Relaxed structures: amorphous Hf51Nb38Al11 oxide

A learned potential made each cell by melting and quenching, and DFT then relaxed it at 0 K.

A cell of the glass, with its volume free (Al4Hf16Nb12O68), relaxed in r2SCAN+rVV10:
100
Lattice="10.9703 0 0 0 10.9703 0 0 0 10.9703" pbc="T T T"
Nb 2.687 6.817 0.109
O 1.365 4.994 0.187
O 7.101 8.968 0.459
O 10.545 0.82 0.655
Hf 8.792 1.921 0.71
O 8.036 6.215 0.805
O 9.556 3.855 0.869
O 9.819 8.653 0.915
O 5.15 1.434 1.336
O 3.727 5.845 1.458
Nb 5.998 10.521 1.474
O 7.818 0.381 1.629
Nb 0.357 4.199 1.555
O 1.083 2.575 1.679
O 1.996 10.924 1.652
O 2.136 7.921 1.774
O 4.31 9.724 1.782
Hf 8.204 8.045 1.911
O 7.239 2.982 2.064
Hf 8.109 4.717 2.544
Hf 0.259 0.757 2.665
Nb 2.679 9.355 2.744
O 9.572 2.034 2.821
O 10.061 5.236 2.793
O 1.475 5.192 2.97
O 6.827 9.169 2.964
Hf 5.454 2.44 3.176
Hf 3.559 5.094 3.231
O 7.434 6.547 3.198
O 3.493 3.12 3.268
O 5.91 0.382 3.426
O 5.631 4.588 3.389
O 9.688 10.493 3.39
O 9.976 7.847 3.496
Hf 8.135 0.785 3.7
O 1.11 9.936 3.74
Nb 0.189 6.435 3.926
O 1.435 1.526 4.132
O 3.952 8.984 4.224
Al 10.539 9.321 4.342
O 1.714 7.49 4.451
O 7.054 2.272 4.692
O 8.093 4.551 4.673
Nb 5.853 9.471 4.699
Hf 6.363 5.835 4.844
O 4.179 6.217 4.826
O 4.637 2.11 5.209
Nb 2.673 2.305 5.219
O 7.449 10.521 5.309
O 6.309 7.839 5.401
O 9.181 1.349 5.506
O 10.643 5.886 5.534
O 1.868 3.94 5.584
Al 8.545 3.087 5.728
Nb 2.969 7.429 6.007
O 10.141 9.313 5.998
O 5.007 10.542 6.082
Hf 6.247 1.24 6.387
O 10.128 3.585 6.598
Al 0.669 4.837 6.578
O 5.997 4.885 6.618
O 2.532 1.159 6.697
O 1.837 6.31 6.821
Hf 9.247 10.772 6.889
O 2.867 8.997 6.987
O 7.57 2.694 7.227
O 4.436 6.858 7.44
O 10.77 0.908 7.578
O 7.388 0.091 7.743
Hf 3.651 10.809 7.733
O 3.469 3.806 7.854
O 5.07 1.309 8.049
Nb 4.954 4.835 8.138
Nb 10.633 2.596 8.24
O 0.75 4.332 8.262
O 5.254 9.476 8.466
O 7.076 7.947 8.91
Al 7.57 3.038 8.981
Nb 5.026 7.71 9.006
O 9.212 9.867 8.987
O 8.179 4.724 9.09
O 5.782 3.512 9.189
O 9.552 7.118 9.393
Hf 7.206 9.911 9.364
O 9.295 2.457 9.478
O 1.043 2.298 9.588
Hf 2.296 3.972 9.557
O 3.414 5.714 9.59
O 5.907 6.047 9.553
O 3.364 0.366 9.671
O 0.981 10.176 9.809
Nb 7.978 6.344 9.851
Hf 10.574 8.785 10.111
Hf 5.01 1.73 10.178
O 1.172 7.468 10.293
O 7.179 1.933 10.354
O 3.944 8.125 10.492
O 5.817 10.823 10.537
Hf 1.657 0.718 10.746
O 3.364 2.759 10.675

A cell of the glass, with its volume free (Al3Hf17Nb13O71), relaxed in r2SCAN+rVV10:
104
Lattice="11.0879 0 0 0 11.0879 0 0 0 11.0879" pbc="T T T"
O 9.584 9.408 0.072
O 6.23 1.827 0.18
O 7.956 5.173 0.384
Al 8.293 6.976 0.422
Hf 10.875 1.895 0.479
O 4.389 3.726 0.631
O 1.805 5.615 0.635
O 1.719 2.422 0.884
Al 3.145 9.024 0.852
O 10.077 3.759 1.011
O 4.931 9.426 1.015
O 6.921 7.875 1.06
Hf 0.173 9.864 1.125
O 7.127 10.792 1.069
O 0.092 7.772 1.594
O 4.31 1.082 1.655
Nb 3.316 2.613 1.714
O 4.696 6.087 1.758
O 7.23 3.439 1.948
O 10.611 0.574 1.984
O 2.106 10.084 1.975
O 8.863 6.598 2.183
Hf 6.677 1.331 2.462
Nb 8.652 4.564 2.531
O 3.121 8.038 2.519
Hf 6.705 9.245 2.595
O 8.712 9.297 3.068
Nb 10.157 7.672 3.3
O 0.051 9.548 3.265
Nb 4.373 6.735 3.41
O 5.924 10.833 3.376
O 8.303 1.041 3.479
O 3.217 3.111 3.489
O 9.528 3.341 3.547
O 10.621 5.82 3.647
O 5.824 7.845 3.774
Nb 2.019 9.173 3.804
Hf 9.809 11.012 3.874
O 2.699 5.811 4.036
O 5.858 2.413 4.058
O 5.124 5.104 4.269
O 7.85 5.155 4.291
O 0.817 7.72 4.506
O 0.924 3.78 4.65
Nb 4.625 3.435 4.824
O 2.102 10.733 4.813
O 10.994 1.228 4.932
Nb 1.109 5.578 4.887
O 8.957 7.541 4.878
O 3.357 8.386 5.06
Hf 10.203 3.049 5.443
Nb 8.466 6.043 5.818
O 9.961 10.001 5.8
O 3.422 2.159 6.042
Hf 1.642 1.231 6.058
O 9.955 5.011 6.179
O 5.006 3.946 6.714
O 1.535 5.432 6.735
O 4.167 6.462 6.678
O 5.358 9.648 6.673
O 5.849 1.245 6.789
O 8.888 2.386 6.764
Nb 4.046 8.304 6.861
O 0.586 2.755 7.002
O 7.076 6.07 7.211
O 9.136 7.531 7.446
Nb 9.801 9.375 7.494
O 1.699 0.224 7.773
O 7.738 9.479 7.845
Nb 4.481 2.349 7.879
Nb 6.214 10.9 7.868
Hf 5.144 5.501 8.139
Al 7.443 7.658 8.149
O 2.914 8.906 8.159
Hf 1.453 4.201 8.272
O 5.542 7.661 8.425
O 0.312 8.957 8.532
O 9.745 10.988 8.535
Hf 9.217 1.909 8.616
O 2.822 2.678 8.605
O 7.495 0.842 8.86
O 4.773 0.726 8.972
O 5.498 3.496 9.034
O 3.236 5.229 9.064
Nb 1.677 10.187 9.262
O 0.35 5.418 9.403
O 8.178 3.534 9.522
O 10.818 2.92 9.607
O 6.207 9.919 9.847
O 7.646 7.519 9.876
O 5.618 5.731 10.234
Hf 9.709 4.601 10.329
Hf 8.236 10.614 10.449
O 3.238 10.402 10.489
O 0.655 0.152 10.585
Hf 5.695 7.993 10.557
O 9.137 1.246 10.791
O 9.854 6.587 10.796
Hf 0.684 6.939 10.85
O 3.692 7.59 10.85
Hf 6.538 3.77 10.858
O 1.475 8.79 10.88
Hf 5.071 0.123 11.022
Hf 3.655 5.584 11.069

A cell of the glass, with its volume free (Al4Hf16Nb12O68), relaxed in r2SCAN+rVV10:
100
Lattice="10.6404 0 0 0 10.6404 0 0 0 10.6404" pbc="T T T"
O 9.169 7.475 0.141
O 3.814 4.997 0.169
Hf 5.737 5.927 0.215
Hf 2.511 6.65 0.154
Nb 9.897 5.587 0.287
Hf 0.203 8.792 0.367
O 9.622 3.424 0.528
Nb 10.032 1.489 0.578
O 3.141 2.523 0.589
O 6.444 1.789 0.747
O 0.913 0.122 0.888
O 1.097 5.026 0.894
Hf 7.772 8.702 1.056
O 4.225 10.548 1.249
O 8.456 5.434 1.422
O 6.558 7.233 1.38
Hf 7.786 3.531 1.556
O 3.788 7.465 1.748
O 1.216 7.551 1.651
Hf 2.607 1.08 1.789
O 5.94 4.536 1.773
O 8.797 1.365 1.865
O 0.817 2.343 1.889
O 9.678 8.746 2.229
Hf 5.864 0.835 2.391
O 6.895 9.736 2.625
Nb 1.059 4.064 2.678
O 2.846 4.197 2.863
O 4.258 1.882 2.962
O 6.784 2.587 3.133
Hf 4.854 3.818 3.249
O 10.584 5.629 3.159
O 9.109 3.536 3.278
Hf 0.294 7.697 3.439
Nb 4.139 7.708 3.511
O 2.078 0.903 3.748
O 4.685 5.823 3.915
O 2.351 7.04 4.135
O 4.086 9.52 4.103
O 6.091 7.785 4.165
O 9.946 0.935 4.322
Nb 8.443 2.035 4.353
Al 6.942 9.377 4.45
O 6.948 0.657 4.586
O 0.825 3.67 4.571
O 7.745 5.635 4.622
O 0.784 9.216 4.7
Hf 9.699 4.851 5.009
Nb 0.988 0.36 5.051
O 5.67 3.943 5.074
O 8.549 8.943 5.051
O 10.189 6.877 5.189
Nb 6.117 6.032 5.295
O 8.675 3.187 5.728
Al 2.877 6.272 5.684
O 3.121 4.51 5.868
O 4.21 7.449 5.863
Al 1.637 3.48 6.22
Hf 4.075 9.472 6.192
O 6.107 9.64 6.163
O 4.983 1.47 6.41
O 0.905 1.823 6.421
Nb 8.911 7.736 6.41
Al 6.58 0.704 6.525
O 2.368 10.474 6.562
O 8.44 0.806 6.707
O 7.013 7.312 6.659
O 0.415 4.593 6.802
Hf 4.773 3.393 6.857
O 8.952 5.755 6.921
O 1.915 6.81 7.019
O 5.716 5.302 7.12
O 2.752 2.842 7.638
O 6.849 3.136 7.644
O 10.337 7.871 7.667
Nb 0.494 6.153 7.964
O 8.252 9.042 8.017
O 4.508 9.144 8.141
Nb 1.774 1.093 8.192
Hf 7.549 4.965 8.218
O 0.124 0.084 8.364
Nb 8.858 0.204 8.405
O 6.634 0.473 8.386
Hf 6.366 8.411 8.361
O 4.694 3.152 9.027
O 2.02 5.145 9.044
O 3.143 0.405 9.218
O 9.501 5.119 9.176
O 6.831 6.591 9.21
Hf 6.488 2.195 9.427
O 1.187 2.348 9.534
O 8.65 1.749 9.556
Nb 2.915 3.579 9.716
O 0.634 6.936 9.861
O 4.384 7.306 9.968
O 7.035 4.159 10.101
O 6.334 9.223 10.248
Hf 4.079 9.389 10.163
O 2.236 8.724 10.328
O 9.23 10.142 10.511

A cell of the glass, with its volume free (Al4Hf17Nb12O70), relaxed in r2SCAN+rVV10:
103
Lattice="10.7881 0 0 0 10.7881 0 0 0 10.7881" pbc="T T T"
Hf 7.466 2.061 0.025
O 5.677 7.913 0.238
O 9.09 3.158 0.316
O 1.778 9.443 0.449
O 5.714 2.759 0.634
O 7.628 0.091 0.692
O 0.644 3.714 0.852
Hf 1.151 0.47 1.037
O 2.658 1.813 1.134
O 5.698 5.554 1.177
O 7.897 7.402 1.339
Nb 1.75 7.343 1.356
O 2.199 5.623 1.642
O 10.706 6.938 1.551
O 10.022 1.26 1.877
Nb 8.688 0.028 2.217
Hf 2.335 3.752 2.154
O 7.605 2.325 2.34
Hf 5.897 7.45 2.27
O 3.745 7.599 2.308
Hf 6.285 4.056 2.363
O 8.307 4.877 2.393
O 9.771 9.35 2.35
Hf 9.655 3.298 2.57
O 4.299 3.69 2.789
Hf 9.179 6.753 2.905
O 1.077 10.677 2.906
O 1.589 8.268 3.007
O 0.943 2.67 3.208
O 5.254 9.117 3.267
O 5.935 5.833 3.63
O 7.509 8.108 3.643
O 10.507 4.946 3.719
Al 0.245 9.273 3.774
O 7.939 0.167 3.921
Nb 3.377 8.704 3.899
O 3.324 10.706 4.035
O 2.363 4.747 4.059
Hf 1.517 1.084 4.437
Al 7.326 1.927 4.417
O 9.067 2.52 4.416
O 6.416 3.576 4.435
O 10.091 7.896 4.417
O 5.83 0.793 4.622
O 3.215 2.17 4.648
Hf 6.596 9.56 4.797
Hf 4.096 3.953 4.89
O 8.432 6.017 4.868
O 3.448 7.261 5.049
O 10.563 0.051 5.108
O 1.605 9.203 5.083
Nb 0.842 4.465 5.21
Nb 6.732 5.483 5.399
Nb 4.218 0.736 5.666
O 0.518 2.639 5.732
O 4.68 9.421 5.758
Hf 8.856 7.762 6.036
O 4.864 5.432 6.058
O 6.447 7.333 6.119
O 7.983 9.498 6.221
Hf 9.696 1.527 6.297
O 4.941 2.567 6.254
O 2.326 0.509 6.384
O 7.641 1.742 6.373
O 2.578 4.163 6.437
O 0.304 5.628 6.55
Hf 4.405 7.388 6.772
Nb 1.108 9.631 6.84
O 7.075 4.299 6.97
O 10.527 8.203 7.167
O 5.275 0.476 7.429
O 2.464 8.337 7.363
O 8.699 6.357 7.506
O 10.568 0.167 7.571
Nb 6.343 2.458 7.693
O 10.34 2.525 8.174
Hf 2.893 4.237 8.367
O 3.962 6.023 8.367
Nb 10.59 6.432 8.43
Al 7.854 5.034 8.475
O 4.675 2.98 8.641
O 4.622 8.71 8.552
Al 0.843 1.158 8.66
O 1.826 10.433 8.701
O 1.065 4.892 9.023
Nb 5.674 10.254 8.99
O 6.926 1.098 9.075
O 2.125 2.429 9.123
O 7.291 3.437 9.168
O 9.483 4.904 9.273
O 7.273 9.261 9.264
O 6.744 6.163 9.391
O 1 7.497 9.367
Hf 2.614 8.742 9.404
O 9.305 7.384 9.707
Nb 10.653 3.435 9.937
O 4.512 0.242 10.209
O 0.142 1.303 10.292
Hf 4.739 6.111 10.313
Nb 7.605 7.688 10.272
Hf 3.987 2.288 10.454
O 3.59 4.313 10.531
O 3.153 7.256 10.661

A cell of the glass, with its volume free (Al3Hf17Nb13O71), relaxed in r2SCAN+rVV10:
104
Lattice="10.9478 0 0 0 10.9478 0 0 0 10.9478" pbc="T T T"
Hf 2.339 2.344 0.1
O 0.633 1.205 0.223
Hf 5.245 1.355 0.272
O 10.935 9.188 0.384
O 7.42 4.947 0.542
O 6.159 9.715 0.484
O 4.589 5.757 0.583
O 10.639 4.488 0.664
Hf 5.462 7.702 0.707
O 3.348 0.489 0.775
Al 5.512 4.248 0.906
O 9.276 2.181 1.01
O 4.166 2.945 1.136
O 8.301 10.318 1.146
O 1.721 7.003 1.239
Hf 10.164 0.149 1.303
O 6.679 2.554 1.253
O 1.625 3.059 1.885
O 9.587 7.026 1.988
O 4.314 8.778 2.007
Nb 10.515 3.334 2.063
Hf 0.332 8.09 2.127
O 5.435 0.603 2.266
O 6.406 6.888 2.254
Al 6.945 10.486 2.267
Hf 8.146 5.79 2.371
Nb 3.558 10.339 2.363
O 6.087 4.366 2.724
O 1.841 9.73 2.683
O 9.067 4.078 2.974
O 10.433 9.918 2.968
O 7.726 0.956 3.133
O 10.575 1.467 3.111
Nb 6.319 2.43 3.245
O 3.661 4.942 3.506
Nb 2.519 3.459 3.612
O 6.565 9.447 3.601
O 2.468 1.32 3.705
O 0.683 4.258 3.706
O 0.779 7.305 3.947
Nb 5.424 5.875 3.987
O 4.637 2.502 4.167
Hf 0.894 10.938 4.195
O 4.618 7.521 4.254
O 3.97 10.24 4.281
O 7.515 6.071 4.356
Hf 8.961 1.541 4.659
O 7.291 2.79 4.736
Nb 5.58 9.047 5.11
Hf 3.912 1.019 5.33
O 10.508 0.582 5.536
O 2.136 3.458 5.464
O 9.921 3.126 5.573
O 9.443 8.352 5.606
O 0.807 9.38 5.601
O 5.258 5.435 5.741
O 10.038 5.949 5.702
Al 8.302 6.956 5.729
Nb 0.38 7.555 5.673
O 8.12 0.076 5.819
Nb 0.255 4.352 5.782
O 6.907 8.156 5.893
O 2.153 0.425 6.117
O 1.75 6.269 6.239
O 5.476 10.818 6.165
Hf 3.659 6.216 6.817
O 4.381 8.136 6.774
Hf 9.865 10.034 6.779
O 3.795 1.824 7.212
Hf 7.043 0.389 7.478
O 6.375 2.302 7.484
O 7.977 6.584 7.454
O 0.461 4.294 7.631
O 4.142 4.471 7.834
O 9.125 1.272 7.857
O 10.708 8.4 7.859
Nb 2.347 0.68 8.002
O 0.467 10.946 8.062
O 8.362 9.901 8.219
Nb 4.934 2.973 8.402
O 3.132 10.107 8.609
O 3.478 6.753 8.681
Hf 4.514 8.6 8.752
O 6.026 10.034 8.85
O 1.418 2.107 9.012
O 7.533 4.412 8.954
Nb 10.434 1.344 9.148
Nb 7.721 6.206 9.178
O 3.88 1.711 9.619
O 9.795 3.125 9.586
Hf 0.242 4.711 9.584
O 1.02 6.608 9.627
O 9.595 6.075 9.66
O 6.104 7.302 9.668
Hf 10.508 7.969 9.738
O 7.058 1.142 10.011
Nb 7.705 9.974 10.146
O 9.496 0.047 10.176
O 5.689 3.348 10.181
O 8.455 8.23 10.197
O 2.124 4.317 10.371
Hf 7.913 3.088 10.568
O 3.774 8.193 10.607
Hf 2.781 6.347 10.68

A cell of the glass, with its volume free (Al4Hf16Nb12O68), relaxed in r2SCAN+rVV10:
100
Lattice="10.677 0 0 0 10.677 0 0 0 10.677" pbc="T T T"
Nb 5.944 8.031 0.235
O 7.831 1.697 0.319
Hf 1.852 0.252 0.447
O 5.699 3.696 0.387
O 0.348 4.299 0.507
O 0.479 9.488 0.501
O 7.345 6.762 0.625
Hf 9.724 2.385 0.838
O 8.172 4.307 0.788
O 2.797 4.5 0.864
O 4.917 6.393 1.025
O 1.079 2.022 1.073
O 1.716 6.888 1.224
Hf 7.329 0.097 1.463
Nb 4.467 2.637 1.584
O 6.035 9.168 1.642
O 5.529 1.18 1.683
Hf 6.471 5.173 1.662
Hf 10.489 8 1.737
O 10.028 5.989 1.834
O 9.357 0.464 1.989
O 2.86 10.351 2.04
Nb 1.52 5.217 2.191
O 9.092 2.759 2.721
O 5.177 3.965 2.784
O 3.034 2.548 2.864
O 9.02 8.498 2.921
O 1.019 8.673 3.222
O 0.525 3.915 3.303
O 7.533 5.118 3.402
O 2.781 5.223 3.448
O 7.339 0.438 3.604
Nb 2.692 9.315 3.656
Nb 9.318 1.075 3.815
Al 1.577 2.575 3.854
O 0.508 1.197 4.02
Hf 9.295 4.425 4.01
O 3.449 7.723 4.081
O 4.786 9.634 4.251
O 5.167 6.072 4.398
O 10.042 6.217 4.364
O 4.764 1.797 4.613
Hf 4.137 3.966 4.615
Hf 9.167 7.895 4.808
Nb 5.864 0.397 4.853
O 7.252 7.386 4.854
O 8.778 2.472 5.067
Al 6.761 5.586 5.082
O 9.534 10.131 5.143
O 2.243 3.241 5.297
Nb 5.153 7.828 5.26
O 2.226 10.167 5.329
O 6.055 3.893 5.456
O 8.278 4.802 5.849
O 0.425 8.155 5.906
Al 7.373 2.947 6.126
O 6.4 9.479 6.125
Nb 0.524 10.112 6.137
O 6.728 1.292 6.367
O 3.711 4.964 6.374
O 1.408 5.887 6.732
O 6.075 6.334 6.713
O 4.046 7.988 6.732
O 0.584 1.08 6.952
O 10.525 3.745 7.057
O 9.337 6.869 7.089
Hf 2.024 3.907 7.267
O 3.522 2.577 7.395
Nb 9.161 5.031 7.605
O 4.578 10.549 7.629
O 8.15 3.022 7.72
Nb 0.67 7.2 7.664
Nb 4.86 5.401 7.809
Hf 6.703 10.528 7.891
O 0.265 9.294 8.008
O 8.711 0.183 8.204
Hf 10.044 1.992 8.25
O 5.773 3.973 8.428
Hf 3.901 8.857 8.626
Hf 4.065 1.441 8.768
O 1.294 2.811 8.94
O 3.037 4.96 8.932
O 10.605 5.673 8.9
O 2.159 7.573 8.895
O 6.081 1.44 9.103
O 8.038 5.311 9.117
O 4.817 6.808 9.113
O 5.964 9.034 9.163
O 2.809 10.534 9.403
Hf 7.214 3.2 9.689
O 9.4 3.304 9.695
Hf 9.716 9.661 9.66
O 10.432 0.863 9.98
O 9.787 7.516 10.402
Hf 3.218 6.405 10.458
Al 1.811 3.291 10.556
Nb 9.498 5.58 10.628
O 3.336 2.126 10.654
O 3.933 8.412 10.664
O 7.997 9.58 10.661
